Relaxed structures: In0.5Ga0.5As0.9375Sb0.0625/Al0.625Ga0.375As0.125Sb0.875 on InP(001)

Each layer is strained to the substrate's lattice, and an alloy is one quasirandom cell.

A superlattice of the two layers (Al15As27Ga19In14Sb21), relaxed in r2SCAN:
96
Lattice="8.3226 0 0 0 8.3226 0 0 0 36.5219" pbc="T T T"
Ga 4.132 4.193 0.743
In 0.03 8.294 0.693
In 4.138 8.303 0.711
In 0.021 4.187 0.773
As 6.252 0 2.238
As 6.126 4.175 2.162
As 2.19 4.254 2.253
As 2.077 8.22 2.328
In 2.101 2.102 3.762
In 6.21 2.115 3.761
Ga 2.122 6.209 3.757
In 6.206 6.22 3.778
As 0.112 6.14 5.184
As 8.318 2.183 5.304
As 4.051 6.247 5.292
As 4.155 2.071 5.364
Ga 0.04 4.199 6.691
Ga 4.126 4.167 6.666
In 0.035 8.286 6.713
Ga 4.118 8.313 6.688
As 6.223 4.242 7.99
As 2.104 4.149 8.102
As 6.113 8.235 8.098
As 2.205 0.021 8.211
Ga 2.2 6.213 9.477
Ga 6.104 6.202 9.456
Ga 2.128 2.12 9.566
In 6.211 2.111 9.559
Sb 8.309 6.256 10.848
As 0.117 2.069 10.966
As 4.155 6.139 10.967
As 4.058 2.183 11.086
Ga 4.12 4.196 12.5
In 4.129 8.287 12.511
In 0.055 0.042 12.607
In 0.04 4.12 12.56
As 6.128 4.146 13.919
As 6.226 0.022 14.068
As 2.193 4.263 14.051
As 2.121 8.219 14.199
In 6.229 6.192 15.541
In 2.128 2.129 15.58
In 6.193 2.139 15.584
Ga 2.114 6.188 15.593
As 0.093 6.174 17.028
As 0.003 2.143 17.113
As 4.088 6.197 17.078
As 4.157 2.117 17.205
Al 0.021 8.302 18.301
Ga 4.141 8.287 18.414
Al 0.022 4.179 18.525
Ga 4.142 4.187 18.564
As 6.256 4.181 19.911
Sb 6.268 8.295 19.906
As 2.07 4.176 19.956
Sb 2.055 8.318 19.952
Al 2.08 2.195 21.415
Al 6.247 2.186 21.366
Al 6.249 6.13 21.407
Ga 2.074 6.151 21.429
Sb 4.176 2.107 22.993
Sb 8.312 2.108 23.002
Sb 0.001 6.211 23.016
Sb 4.16 6.214 23
Al 0.002 0.001 24.587
Al 4.158 -0.001 24.58
Al 0.002 4.157 24.632
Al 4.158 4.16 24.621
Sb 2.082 0.003 26.21
Sb 2.082 4.156 26.217
Sb 6.238 4.165 26.205
Sb 6.24 8.315 26.198
Ga 2.082 2.09 27.799
Al 6.246 2.089 27.791
Ga 2.078 6.231 27.792
Ga 6.243 6.23 27.787
Sb 0.007 2.116 29.382
Sb 4.157 2.109 29.375
Sb 4.163 6.214 29.364
Sb 8.319 6.209 29.372
Al 8.318 -0.001 30.91
Ga 4.158 8.32 30.878
Al 0.002 4.163 31.048
Ga 4.155 4.163 31.009
As 6.23 4.146 32.416
As 2.09 4.167 32.416
Sb 6.21 0.014 32.475
Sb 2.105 8.32 32.467
Al 2.108 2.215 33.917
Ga 2.105 6.126 33.916
Al 6.208 6.109 33.894
Al 6.208 2.214 33.957
Sb 8.318 6.198 35.425
Sb 0.017 2.121 35.478
Sb 4.157 6.133 35.529
Sb 4.135 2.201 35.584
